Relaxed point defects in LiMg4InS6 (C2/m)

Each is one defect in a periodic cell, named by the atoms that it adds and removes. Nearby atoms may have rearranged, and its site needn't be the most stable one. Unless it was free, the lattice is the bulk crystal's, which may come from another functional.

One S vacancy (In4Li4Mg16S23, charge +2), loosely relaxed in r2SCAN:
47
Lattice="-5.3355 -5.5642 6.0405 5.3355 -5.5642 -6.0405 7.4916 -5.5642 6.0596" pbc="T T T"
Mg 4.233 -7.439 -2.985
S 5.323 -9.31 -1.506
S 2.108 -7.467 -1.52
S 5.377 -5.497 -1.533
S 2.194 -3.669 -1.5
Mg 3.223 -9.296 0.003
Mg 9.617 -9.284 -0.019
Mg 6.465 -7.423 -0.013
Li 3.225 -5.543 -0.017
Li 6.5 -10.916 0.165
S 4.328 -3.646 1.444
S 4.249 -11.155 1.509
S 10.612 -11.18 1.499
S 7.559 -9.23 1.548
S 4.382 -7.45 1.453
S 1.071 -9.202 1.564
S 1.019 -5.598 1.594
S 1.004 -1.898 1.578
Mg 2.358 -7.409 2.827
Mg -1.147 -9.472 2.862
In -1.176 -5.394 2.86
Mg 5.352 -13 3.014
In 8.537 -11.159 3.035
In 2.145 -11.113 3.025
Mg 5.375 -9.254 3.02
In 5.372 -5.563 3.034
Mg 2.14 -3.697 3.036
Mg 8.58 -7.456 3.081
S 6.405 -14.814 4.531
S 3.195 -13.006 4.526
S 6.445 -11.111 4.526
S 3.1 -9.163 4.503
S 6.397 -7.458 4.533
S -3.072 -5.625 4.537
S 3.205 -5.578 4.462
Mg 7.488 -12.982 6.048
Li 4.288 -11.149 6.036
Mg 7.482 -9.269 6.034
Mg 4.237 -7.397 5.993
Li 7.452 -5.58 6.045
Mg 1.194 -9.46 6.188
Mg -2.351 -7.43 6.211
S 5.319 -9.189 7.522
S 2.106 -7.438 7.495
S 2.187 -11.175 7.628
S 5.444 -13.043 7.65
Mg 3.189 -9.225 9.059

One S vacancy (In4Li4Mg16S23, charge -2), relaxed in r2SCAN:
47
Lattice="-5.3355 -5.5642 6.0405 5.3355 -5.5642 -6.0405 7.4916 -5.5642 6.0596" pbc="T T T"
Mg 4.171 -7.506 -3.043
S 5.338 -9.22 -1.517
S 5.349 -5.492 -1.54
S 2.166 -7.555 -1.404
S 2.286 -3.528 -1.44
Mg 3.221 -9.315 -0.063
Mg 6.41 -7.413 -0.074
Mg 9.642 -9.268 0.043
Li 3.129 -5.526 -0.016
Li 6.532 -10.918 0.11
S 10.846 -11.173 1.347
S 7.461 -9.081 1.422
S 4.244 -11.113 1.473
S 4.338 -7.424 1.489
S 1.053 -5.536 1.506
S 4.294 -3.656 1.476
S 1.043 -9.161 1.59
S 1.022 -1.888 1.561
Mg -1.198 -9.432 2.858
Mg 2.275 -7.362 2.853
Mg 5.369 -12.963 2.995
In 2.126 -11.097 3.023
In 8.539 -11.129 3.027
Mg 5.398 -9.253 3.008
Mg 8.611 -7.439 3.035
In 5.373 -5.548 3.024
Mg 2.088 -3.694 3.013
In -0.654 -6.261 3.629
S 6.398 -14.778 4.483
S 3.192 -13.006 4.472
S 3.108 -9.145 4.451
S 6.41 -7.463 4.492
S -3.202 -5.569 4.506
S 3.203 -5.556 4.469
S 6.209 -11.1 4.614
Mg 7.467 -12.901 6.038
Mg 1.131 -9.419 6.107
Mg 7.386 -9.321 6.096
Mg 4.274 -7.438 6.078
Li 4.351 -11.13 6.213
Mg -2.316 -7.358 6.163
S 2.004 -7.509 7.365
S 5.296 -9.184 7.518
S 5.395 -13.047 7.568
S 2.159 -11.136 7.589
Mg 3.28 -9.226 9.032
Li 2.18 -11.137 11.987

One Mg vacancy (In4Li4Mg15S24, charge -2), loosely relaxed in r2SCAN:
47
Lattice="-5.3355 -5.5642 6.0405 5.3355 -5.5642 -6.0405 7.4916 -5.5642 6.0596" pbc="T T T"
Mg 4.271 -7.45 -3.019
S 2.214 -7.454 -1.596
S 5.32 -9.25 -1.491
S 5.361 -5.562 -1.508
S 2.121 -3.688 -1.486
Li 0.01 -11.054 -0.002
Li 6.417 -11.117 0.006
Mg 3.148 -9.243 -0.011
Mg 9.686 -9.25 0.018
Mg 6.413 -7.42 0.006
Li 3.13 -5.603 -0.005
S 4.263 -11.128 1.511
S 7.517 -9.248 1.499
S 4.314 -7.444 1.541
S 4.299 -3.653 1.508
S 1.067 -1.883 1.504
S 10.652 -11.126 1.552
S 1.126 -9.292 1.565
S 1.104 -5.501 1.609
In -1.048 -5.606 2.945
In 2.13 -11.096 3
Mg 5.377 -9.26 3.029
Mg -1.056 -9.236 2.969
Mg 8.562 -7.45 3.032
Mg 2.116 -7.426 2.993
Mg 2.122 -3.695 3.02
Mg 5.376 -12.992 3.059
In 8.542 -11.169 3.104
In 5.367 -5.531 3.053
S 6.393 -11.067 4.44
S 6.374 -14.858 4.483
S 3.18 -13.01 4.514
S 3.201 -9.214 4.54
S -0.022 -7.462 4.534
S 6.426 -7.447 4.545
S -3.157 -5.559 4.502
S 3.231 -5.564 4.534
Mg 1.081 -9.288 6.045
Mg 4.297 -7.402 6.038
Li 4.35 -11.179 6.067
Mg 7.494 -9.378 6.053
Mg -2.137 -7.405 6.052
S 5.377 -9.247 7.534
S 5.281 -13.019 7.642
S 2.135 -11.127 7.557
S 2.182 -7.462 7.556
Mg 3.218 -9.236 9.12

One In vacancy (In3Li4Mg16S24, charge -3), relaxed in r2SCAN:
47
Lattice="-5.3355 -5.5642 6.0405 5.3355 -5.5642 -6.0405 7.4916 -5.5642 6.0596" pbc="T T T"
Mg 4.269 -7.549 -3.022
S 2.099 -7.46 -1.52
S 5.339 -5.563 -1.547
S 2.101 -3.67 -1.519
S 5.363 -9.179 -1.442
Mg 3.229 -9.356 -0.114
Mg 9.657 -9.254 0.038
Mg 6.373 -7.438 -0.026
Mg -0.027 -7.339 0.109
Li 3.126 -5.566 0.057
Mg -0.025 -3.793 0.109
S 4.248 -11.13 1.546
S 1.105 -9.234 1.515
S 7.504 -9.243 1.548
S 4.292 -7.456 1.541
S 1.144 -5.566 1.476
S 4.29 -3.671 1.54
S 1.104 -1.896 1.515
S 10.689 -11.13 1.562
Mg 5.348 -13.016 3.029
In 2.116 -11.128 3.029
In 8.574 -11.128 3.029
Mg 5.348 -9.244 3.027
Mg -1.065 -9.145 3.018
Mg 2.03 -7.37 3.034
Mg 8.663 -7.37 3.024
In 5.345 -5.562 3.028
Mg 2.031 -3.761 3.031
S 6.404 -14.802 4.513
S 3.19 -13.014 4.503
S 6.443 -11.129 4.512
S 3.191 -9.242 4.502
S 6.403 -7.456 4.511
S 0.025 -7.515 4.599
S -3.278 -5.565 4.56
S 3.253 -5.563 4.554
Mg -2.107 -7.338 5.925
Li 0.997 -5.562 5.939
Mg 1.038 -9.253 6.015
Li -5.258 -5.571 5.98
Mg 4.32 -7.441 6.079
Li 4.355 -11.134 6.167
S 5.332 -13.08 7.498
S 2.105 -11.129 7.543
S 5.333 -9.178 7.496
S 2.171 -7.451 7.593
Mg 3.329 -9.325 9.064

One interstitial S atom (In4Li4Mg16S25, charge -2), loosely relaxed in r2SCAN:
49
Lattice="-5.3355 -5.5642 6.0405 5.3355 -5.5642 -6.0405 7.4916 -5.5642 6.0596" pbc="T T T"
Mg 4.228 -7.436 -2.972
S 5.299 -5.566 -1.481
S 5.277 -9.333 -1.447
S 2.214 -7.634 -1.359
S 2.215 -3.494 -1.362
Mg 0.057 -7.446 0.003
Mg 6.381 -7.394 -0.012
Li 3.204 -5.562 -0.004
Mg 0.058 -3.682 0.003
Li 6.361 -11.131 0.08
Mg 9.628 -9.314 0.061
Mg 3.315 -9.186 0.221
S 7.38 -9.183 1.383
S 10.838 -11.13 1.474
S 1.117 -5.564 1.549
S 4.306 -7.426 1.62
S 4.309 -3.705 1.618
S 4.332 -11.13 1.739
S 1.077 -9.117 1.763
S 1.08 -2.011 1.765
Mg 8.522 -7.676 2.906
In -0.95 -5.567 2.929
In 5.446 -5.565 3.037
Mg 5.39 -12.945 3.14
In 2.127 -11.128 3.089
In 8.536 -11.13 3.103
Mg -1.106 -9.258 3.069
Mg 5.391 -9.313 3.139
Mg 2.169 -7.405 3.157
Mg 2.173 -3.727 3.157
S 6.459 -14.808 4.513
S 6.456 -7.451 4.514
S 3.205 -13.042 4.587
S 3.205 -9.217 4.586
S -0.059 -7.361 4.597
S 3.306 -5.568 4.555
S 6.275 -11.128 4.765
S -3.32 -5.564 5.624
Mg 1.045 -9.303 6.025
Li 7.247 -5.558 6.026
Li 4.267 -11.132 6.145
Mg 4.295 -7.384 6.104
Mg -2.02 -7.508 6.262
S 2.064 -11.13 7.442
S 2.043 -7.514 7.424
S 5.423 -13.107 7.503
S 5.426 -9.154 7.506
Mg 3.19 -9.015 8.948
S 4.157 -11.129 9.7

One interstitial Mg atom (In4Li4Mg17S24, charge +2), loosely relaxed in r2SCAN:
49
Lattice="-5.3355 -5.5642 6.0405 5.3355 -5.5642 -6.0405 7.4916 -5.5642 6.0596" pbc="T T T"
Mg 4.251 -7.449 -3.09
S 5.394 -5.559 -1.571
S 2.096 -3.628 -1.593
S 5.218 -9.196 -1.46
S 2.049 -7.489 -1.547
Li 3.64 -6.401 -0.359
Mg 3.13 -9.299 0.041
Li 6.43 -11.131 0.055
Mg 9.642 -9.272 0.056
Mg 6.463 -7.383 0.078
Mg 2.392 -4.133 0.642
S 1.086 -9.295 1.527
S 7.512 -9.227 1.532
S 1.187 -2.099 1.502
S 4.267 -11.073 1.565
S 10.687 -11.132 1.553
S 4.301 -7.439 1.561
S 0.995 -5.7 1.559
In 2.183 -11.103 3.043
In 8.544 -11.139 3.007
Mg -1.044 -9.234 2.993
Mg 5.367 -9.234 3.037
Mg 8.52 -7.371 2.996
In -1.128 -5.54 3.028
In 5.329 -5.518 3.041
Mg 5.372 -12.922 3.083
Mg 2.142 -7.463 3.056
Mg 2.041 -3.605 3.455
S 6.439 -11.101 4.516
S 3.208 -9.212 4.549
S -0.014 -7.416 4.513
S 6.364 -7.384 4.528
S -3.229 -5.527 4.51
S 3.213 -5.523 4.52
S 6.37 -14.772 4.551
S 3.212 -12.933 4.595
Li 7.438 -16.622 6.016
Mg 7.438 -12.999 6.043
Mg 1.131 -9.258 6.011
Mg 7.158 -9.193 5.962
Mg -2.001 -7.107 5.971
Li 4.267 -11.111 6.092
Mg 4.241 -7.359 6.062
S 5.366 -12.992 7.584
S 2.101 -11.1 7.598
S 5.316 -9.235 7.584
S -0.905 -9.136 7.572
S 2.155 -7.416 7.561
Mg 3.148 -9.243 9.053

One interstitial In atom (In5Li4Mg16S24, charge +3), relaxed in r2SCAN:
49
Lattice="-5.3355 -5.5642 6.0405 5.3355 -5.5642 -6.0405 7.4916 -5.5642 6.0596" pbc="T T T"
Mg 4.328 -7.458 -2.935
S 5.43 -9.255 -1.499
S 2.175 -7.457 -1.5
S 5.459 -5.565 -1.517
S 2.176 -3.676 -1.498
Mg 3.352 -9.262 -0.013
Mg 6.49 -7.413 0.011
Mg 0.087 -7.348 0.026
Li 3.261 -5.566 -0.038
Mg 0.087 -3.782 0.027
In 0.309 -11.13 0.104
Li 6.489 -11.13 0.056
Mg 9.567 -9.022 0.166
S 1.18 -9.232 1.534
S 4.371 -7.506 1.529
S 1.215 -5.566 1.544
S 4.373 -3.621 1.532
S 1.18 -1.9 1.532
S 4.287 -11.13 1.55
S 10.793 -11.131 1.568
S 7.561 -9.242 1.601
In 5.364 -5.565 2.772
Mg 5.398 -12.945 3.03
Mg 5.396 -9.313 3.029
Mg 8.654 -7.438 3.043
In -0.849 -5.565 3.016
In 2.267 -11.129 3.132
In 8.585 -11.13 3.105
Mg -1.008 -9.237 3.105
Mg 2.272 -7.38 3.101
Mg 2.273 -3.751 3.1
S 3.28 -13.028 4.546
S 3.281 -9.231 4.549
S 0.093 -7.441 4.539
S -3.082 -5.564 4.524
S 6.506 -14.859 4.637
S 6.48 -11.129 4.56
S 6.504 -7.398 4.633
S 3.358 -5.566 4.555
Li 5.391 -5.563 5.363
Mg -1.984 -7.433 6.026
Li 4.397 -11.128 6.09
Mg 1.154 -9.281 6.052
Mg 4.234 -7.67 6.208
S 5.494 -12.982 7.639
S 2.227 -11.129 7.593
S 5.495 -9.277 7.64
S 2.223 -7.45 7.638
Mg 3.317 -9.255 9.081

One interstitial In atom (In5Li4Mg16S24, charge +1), relaxed in r2SCAN:
49
Lattice="-5.3355 -5.5642 6.0405 5.3355 -5.5642 -6.0405 7.4916 -5.5642 6.0596" pbc="T T T"
Mg 4.267 -7.409 -3.276
S 2.03 -7.495 -1.555
S 2.012 -3.494 -1.572
S 5.249 -9.095 -1.461
S 5.362 -5.487 -1.52
Li 4.128 -7.244 -0.675
Li 6.365 -11.074 0.035
Mg 9.604 -9.233 0.036
Mg 3.045 -9.431 0.123
Mg 6.604 -7.387 0.114
In 3.047 -5.188 0.139
S 1.084 -1.865 1.505
S 4.227 -11.078 1.586
S 10.647 -11.062 1.56
S 1.022 -9.161 1.552
S 7.479 -9.213 1.56
S 4.317 -7.484 1.609
S 0.933 -5.481 1.622
In 8.542 -11.087 3.045
Mg -1.104 -9.154 3.002
Mg 8.462 -7.319 2.997
Mg 5.38 -12.879 3.141
In 2.133 -11.076 3.072
Mg 5.349 -9.229 3.108
Mg 2.085 -7.39 3.091
In -1.173 -5.495 3.063
In 5.304 -5.498 3.088
Mg 2.078 -3.579 3.145
S -3.247 -5.516 4.535
S 3.169 -5.486 4.53
S 6.375 -14.752 4.571
S 3.209 -12.95 4.602
S 6.447 -11.061 4.563
S 3.168 -9.173 4.573
S -0.061 -7.401 4.579
S 6.352 -7.366 4.564
Li 7.441 -16.605 6.071
Mg 7.422 -12.938 6.103
Li 4.261 -11.053 6.064
Mg 1.084 -9.169 6.07
Mg 7.384 -9.179 6.065
Mg -2.142 -7.293 6.065
Mg 4.215 -7.334 6.054
S 5.289 -9.191 7.533
S 5.305 -12.946 7.574
S 2.069 -11.045 7.607
S 2.127 -7.362 7.594
S -1.011 -9.047 7.687
Mg 3.143 -9.218 9.047

One interstitial In atom (In5Li4Mg16S24, charge +2, atomic moments summing to 0.6 μB), loosely relaxed in r2SCAN:
49
Lattice="-5.3355 -5.5642 6.0405 5.3355 -5.5642 -6.0405 7.4916 -5.5642 6.0596" pbc="T T T"
Mg 4.273 -7.395 -3.295
S 5.256 -9.136 -1.485
S 2.057 -7.43 -1.49
S 5.317 -5.491 -1.486
S 2.051 -3.555 -1.511
Li 4.182 -7.315 -0.719
Li 6.373 -11.07 0.038
Mg 9.599 -9.226 0.032
Mg 3.033 -9.44 0.129
Mg 6.63 -7.365 0.116
In 3.055 -5.232 0.135
S 1.092 -1.843 1.517
S 4.24 -11.073 1.587
S 10.628 -11.057 1.562
S 1.022 -9.177 1.57
S 7.479 -9.19 1.566
S 4.271 -7.414 1.558
S 0.983 -5.486 1.584
S 4.286 -3.541 1.587
In 8.515 -11.083 3.022
Mg -1.104 -9.159 3.004
Mg 8.468 -7.321 3.019
Mg 5.372 -12.878 3.124
In 2.132 -11.071 3.062
Mg 5.338 -9.223 3.094
Mg 2.074 -7.389 3.1
In -1.177 -5.494 3.071
In 5.332 -5.49 3.121
Mg 2.077 -3.586 3.138
S -3.264 -5.511 4.536
S 3.184 -5.486 4.524
S 6.371 -14.729 4.572
S 3.2 -12.935 4.572
S 6.451 -11.059 4.559
S 3.16 -9.182 4.557
S -0.073 -7.379 4.561
S 6.347 -7.384 4.563
Li 7.429 -16.608 6.069
Mg 7.406 -12.934 6.112
Li 4.263 -11.05 6.066
Mg 1.089 -9.17 6.065
Mg 7.378 -9.186 6.071
Mg -2.143 -7.279 6.064
Mg 4.212 -7.336 6.053
S 5.309 -12.933 7.599
S 2.064 -11.036 7.617
S 5.296 -9.201 7.56
S 2.125 -7.375 7.596
Mg 3.148 -9.205 9.07

S in place of one Li atom (In4Li3Mg16S25, charge +1), loosely relaxed in r2SCAN:
48
Lattice="-5.3355 -5.5642 6.0405 5.3355 -5.5642 -6.0405 7.4916 -5.5642 6.0596" pbc="T T T"
Mg 4.212 -7.412 -3.006
S 5.391 -9.183 -1.558
S 2.108 -7.494 -1.463
S 5.382 -5.563 -1.519
S 2.104 -3.641 -1.466
Mg 3.24 -9.298 -0.078
Mg 6.415 -7.42 0.005
Li 3.208 -5.562 -0.044
Mg 0.002 -3.713 0
Mg 9.59 -9.292 0.092
S 1.004 -9.407 1.394
S 1.017 -1.736 1.415
S 4.213 -11.13 1.487
S 4.251 -7.469 1.544
S 1.08 -5.571 1.52
S 4.261 -3.662 1.55
S 7.438 -9.182 1.571
S 10.435 -11.129 1.708
Mg 5.297 -12.93 2.948
In -0.97 -5.567 2.946
Mg -1.129 -9.283 3.037
Mg 5.298 -9.319 2.954
Mg 8.615 -7.41 3.018
In 5.332 -5.572 2.977
In 2.16 -11.135 3.075
In 8.464 -11.134 3.108
Mg 2.197 -7.367 3.108
Mg 2.191 -3.751 3.094
S -2.943 -5.564 4.34
S 3.241 -13.033 4.504
S 6.414 -11.129 4.535
S 3.233 -9.23 4.502
S 0.056 -7.517 4.482
S 6.477 -7.3 4.643
S 3.279 -5.56 4.568
S 6.491 -14.973 4.655
S 7.493 -16.667 6.049
Mg 1.08 -9.277 6.046
Mg -2.104 -7.399 5.964
Li 1.075 -5.566 6.049
Mg 7.492 -12.973 6.057
Li 4.286 -11.132 6.098
Mg 4.256 -7.402 6.127
S 5.386 -13.054 7.52
S 5.385 -9.208 7.518
S 2.109 -11.132 7.57
S 2.1 -7.516 7.613
Mg 3.285 -9.285 9.053

S in place of one Li atom (In4Li3Mg16S25, charge +3), relaxed in r2SCAN:
48
Lattice="-5.3355 -5.5642 6.0405 5.3355 -5.5642 -6.0405 7.4916 -5.5642 6.0596" pbc="T T T"
Mg 4.249 -7.445 -2.983
S 5.32 -9.261 -1.554
S 2.108 -7.426 -1.543
S 5.39 -5.566 -1.538
S 2.106 -3.703 -1.546
Mg 3.236 -9.25 -0.03
Mg 9.59 -9.252 0.04
Mg 0.003 -7.355 -0.002
Mg 6.413 -7.404 0.006
Li 3.232 -5.562 -0.026
Mg 0.001 -3.776 -0.001
S 10.826 -11.13 1.438
S 1.009 -9.371 1.388
S 1.006 -1.757 1.39
S 4.198 -11.132 1.482
S 4.294 -7.488 1.549
S 1.117 -5.565 1.511
S 4.291 -3.641 1.547
S 7.511 -9.26 1.569
Mg 5.288 -12.899 2.944
Mg 5.288 -9.366 2.938
In -0.977 -5.566 2.948
Mg 8.582 -7.439 2.995
In 5.316 -5.564 2.966
In 2.173 -11.126 3.081
In 8.464 -11.13 3.108
Mg -1.083 -9.251 3.057
Mg 2.198 -7.338 3.107
Mg 2.201 -3.799 3.11
S 3.198 -13.053 4.504
S 6.372 -11.128 4.543
S 3.203 -9.204 4.507
S -0.017 -7.434 4.489
S -3.321 -5.562 4.605
S 3.298 -5.57 4.568
S 6.488 -14.942 4.666
S 6.487 -7.313 4.671
Mg 1.078 -9.291 6.046
Mg -2.101 -7.443 6.008
Li 1.075 -5.565 6.048
Li 4.262 -11.131 6.082
Mg 4.254 -7.446 6.086
S 7.486 -5.571 6.055
S 5.387 -12.996 7.594
S 2.101 -11.129 7.591
S 5.385 -9.269 7.595
S 2.171 -7.433 7.609
Mg 3.245 -9.252 9.036

S in place of one Li atom (In4Li3Mg16S25, charge -1), relaxed in r2SCAN:
48
Lattice="-5.3355 -5.5642 6.0405 5.3355 -5.5642 -6.0405 7.4916 -5.5642 6.0596" pbc="T T T"
Mg 4.308 -7.393 -3.042
S 5.353 -9.145 -1.459
S 2.095 -7.447 -1.524
S 5.352 -5.557 -1.491
S 2.304 -3.718 -1.486
Li 6.368 -11.095 -0.018
Mg 9.656 -9.265 0.03
Mg 3.196 -9.228 0.01
Mg 0.023 -7.437 0.004
Mg 6.434 -7.359 0.048
Li 3.237 -5.593 -0.041
Mg 0.138 -3.722 0.073
S 4.227 -7.431 1.447
S 4.282 -11.145 1.534
S 1.115 -9.195 1.548
S 1.089 -5.543 1.545
S 4.294 -3.62 1.52
S 10.638 -11.108 1.564
S 7.525 -9.142 1.614
S 1.258 -1.928 1.707
Mg 5.313 -9.374 2.867
In 2.123 -11.097 3.047
Mg -0.991 -9.249 3.009
Mg 2.149 -7.431 3.047
Mg 8.751 -7.4 3.036
In -0.958 -5.498 3.03
In 5.25 -5.406 2.978
Mg 5.335 -12.958 3.104
In 8.596 -11.077 3.07
Mg 2.182 -3.633 3.176
S 5.619 -7.46 4.345
S 6.373 -14.751 4.533
S 6.493 -11.031 4.545
S -2.968 -5.464 4.481
S 3.126 -9.274 4.554
S 0.032 -7.441 4.564
S 3.083 -5.47 4.568
S 3.267 -12.942 4.652
S 7.426 -7.057 5.089
Mg -2.116 -7.367 6.025
Li 4.317 -11.072 6.096
Mg 1.068 -9.277 6.062
Mg 4.088 -7.332 6.227
S 5.417 -9.17 7.542
S 5.433 -12.99 7.567
S 2.102 -7.441 7.626
S 2.129 -11.118 7.658
Mg 3.209 -9.268 9.129

S in place of one Li atom (In4Li3Mg16S25, charge -3), loosely relaxed in r2SCAN:
48
Lattice="-5.3355 -5.5642 6.0405 5.3355 -5.5642 -6.0405 7.4916 -5.5642 6.0596" pbc="T T T"
Mg 4.295 -7.465 -3.022
S 2.123 -7.532 -1.464
S 5.291 -5.565 -1.516
S 2.123 -3.605 -1.464
S 5.327 -9.199 -1.422
Mg 3.148 -9.273 0.013
Mg 9.678 -9.272 0.002
Mg 6.414 -7.4 0.008
Li 3.168 -5.561 0.025
S 7.497 -9.203 1.435
S 4.23 -11.128 1.48
S 4.302 -7.399 1.488
S 1.021 -5.568 1.527
S 4.297 -3.73 1.484
S 10.701 -11.127 1.577
S 1.234 -2.123 1.747
S 1.237 -9.002 1.755
Mg 5.277 -12.911 2.889
Mg 5.281 -9.346 2.898
In 2.026 -11.13 2.971
In 8.575 -11.132 3.022
Mg -1.039 -9.23 3.021
Mg 8.532 -7.466 3.033
In -1.08 -5.564 3.03
In 5.467 -5.566 3.081
Mg 2.215 -7.346 3.162
Mg 2.211 -3.781 3.157
S 6.251 -14.566 4.297
S 6.26 -7.689 4.307
S 6.471 -11.129 4.525
S -3.204 -5.567 4.472
S 3.191 -12.965 4.566
S 3.193 -9.296 4.568
S -0.006 -7.491 4.619
S 3.263 -5.563 4.572
Li 4.327 -11.134 6.027
Mg 1.078 -9.295 6.046
Mg -2.187 -7.423 6.05
Mg 4.344 -7.423 6.042
Li 1.076 -5.564 6.048
S 7.491 -16.681 6.056
Mg 7.493 -13.115 6.054
Mg 7.491 -9.163 6.057
S 5.372 -13.091 7.515
S 5.369 -9.169 7.519
S 2.164 -7.497 7.473
S 2.202 -11.13 7.568
Mg 3.195 -9.231 9.074

S in place of one Li atom (In4Li3Mg16S25, charge +2, atomic moments summing to 0.7 μB), loosely relaxed in r2SCAN:
48
Lattice="-5.3355 -5.5642 6.0405 5.3355 -5.5642 -6.0405 7.4916 -5.5642 6.0596" pbc="T T T"
Mg 4.231 -7.43 -2.994
S 5.364 -9.22 -1.559
S 2.105 -7.465 -1.5
S 5.384 -5.565 -1.525
S 2.103 -3.667 -1.495
Mg 3.246 -9.271 -0.065
Mg 0.002 -7.365 -0.002
Mg 6.413 -7.419 0.004
Li 3.21 -5.566 -0.033
Mg 9.579 -9.272 0.078
S 0.991 -9.407 1.373
S 1.013 -1.752 1.404
S 4.207 -11.122 1.482
S 4.259 -7.477 1.544
S 1.082 -5.569 1.534
S 10.573 -11.132 1.616
S 7.463 -9.216 1.571
S 4.276 -3.656 1.553
Mg 5.29 -12.901 2.935
Mg 5.298 -9.332 2.953
Mg 8.599 -7.43 3.006
In -1.007 -5.568 2.967
In 5.325 -5.577 2.975
In 2.164 -11.14 3.075
In 8.499 -11.128 3.086
Mg -1.116 -9.269 3.055
Mg 2.199 -7.339 3.117
Mg 2.193 -3.764 3.096
S -3.08 -5.566 4.435
S 3.234 -13.041 4.508
S 6.41 -11.133 4.519
S 3.218 -9.22 4.499
S 0.028 -7.483 4.481
S 3.284 -5.558 4.57
S 6.506 -14.975 4.681
S 6.48 -7.309 4.653
Mg 1.08 -9.28 6.047
Mg -2.098 -7.423 5.987
Li 1.077 -5.564 6.048
S 7.49 -16.658 6.051
Li 4.283 -11.13 6.087
Mg 7.492 -9.314 6.056
Mg 4.253 -7.424 6.106
S 5.389 -9.234 7.547
S 5.389 -13.032 7.551
S 2.107 -11.133 7.578
S 2.13 -7.48 7.616
Mg 3.275 -9.27 9.037

S in place of one Li atom (In4Li3Mg16S25, charge -2, atomic moments summing to 0.6 μB), loosely relaxed in r2SCAN:
48
Lattice="-5.3355 -5.5642 6.0405 5.3355 -5.5642 -6.0405 7.4916 -5.5642 6.0596" pbc="T T T"
Mg 4.269 -7.435 -3.005
S 5.34 -9.196 -1.474
S 2.116 -7.515 -1.481
S 5.317 -5.554 -1.503
S 2.121 -3.622 -1.472
Mg 3.153 -9.278 0.002
Mg 9.638 -9.27 0.022
Mg 0.016 -7.494 0.019
Mg 6.417 -7.413 -0.002
Li 3.188 -5.574 0.005
S 0.002 -0.004 -0.001
S 4.235 -11.139 1.495
S 7.493 -9.219 1.451
S 4.298 -7.4 1.484
S 1.031 -5.525 1.521
S 4.286 -3.714 1.522
S 1.168 -1.978 1.635
S 10.557 -11.131 1.659
S 1.23 -8.988 1.736
Mg 5.274 -9.345 2.887
Mg 5.318 -12.978 2.96
In 2.062 -11.091 2.994
Mg -1.042 -9.241 3.014
Mg 8.534 -7.454 3.038
In -1.022 -5.568 2.995
In 8.514 -11.127 3.056
In 5.431 -5.603 3.056
Mg 2.175 -3.718 3.093
Mg 2.218 -7.351 3.164
S 6.261 -7.707 4.315
S 6.325 -14.718 4.418
S -3.065 -5.564 4.394
S 3.205 -12.979 4.53
S 6.462 -11.17 4.531
S 3.194 -9.296 4.569
S -0.002 -7.475 4.601
S 3.258 -5.557 4.557
Li 4.306 -11.12 6.048
Mg 7.475 -9.198 6.035
Mg -2.146 -7.424 6.031
Li 1.079 -5.565 6.046
Mg 1.074 -9.282 6.055
Mg 4.339 -7.418 6.052
S 5.371 -13.074 7.526
S 5.377 -9.18 7.534
S 2.151 -7.499 7.527
S 2.177 -11.141 7.554
Mg 3.224 -9.26 9.058

S in place of one Li atom (In4Li3Mg16S25, charge -4, atomic moments summing to 0.6 μB), relaxed in r2SCAN:
48
Lattice="-5.3355 -5.5642 6.0405 5.3355 -5.5642 -6.0405 7.4916 -5.5642 6.0596" pbc="T T T"
Mg 4.299 -7.457 -3.024
S 2.13 -7.534 -1.478
S 5.249 -5.567 -1.495
S 2.13 -3.6 -1.477
S 5.326 -9.196 -1.437
S 12.823 -11.126 0.019
Mg 3.153 -9.269 0.025
Mg 9.672 -9.266 -0.01
Mg 6.414 -7.395 0.007
Li 3.187 -5.563 0.033
S 7.498 -9.197 1.448
S 4.293 -11.129 1.451
S 4.285 -7.434 1.462
S 1.038 -5.568 1.528
S 4.282 -3.697 1.46
S 10.697 -11.127 1.557
S 1.199 -8.969 1.721
S 1.201 -2.159 1.72
Mg 5.266 -12.919 2.897
In 2.019 -11.129 2.95
Mg 5.268 -9.339 2.9
In 8.577 -11.132 3.019
Mg -1.035 -9.238 3.018
Mg 8.527 -7.458 3.035
In -1.081 -5.564 3.033
In 5.473 -5.567 3.101
Mg 2.225 -7.357 3.155
Mg 2.225 -3.774 3.154
S 6.287 -14.537 4.329
S 6.293 -7.723 4.333
S 6.454 -11.127 4.526
S -3.197 -5.568 4.488
S 3.21 -12.999 4.593
S 3.208 -9.26 4.592
S -0.007 -7.495 4.603
S 3.201 -5.565 4.6
Li 4.306 -11.131 6.019
Mg 1.078 -9.301 6.044
Mg 4.338 -7.429 6.03
Li 1.079 -5.565 6.047
Mg 7.493 -13.075 6.054
Mg 7.492 -9.189 6.057
Mg -2.181 -7.427 6.064
S 5.365 -13.092 7.532
S 2.243 -11.128 7.549
S 5.364 -9.166 7.534
S 2.164 -7.502 7.487
Mg 3.192 -9.238 9.077
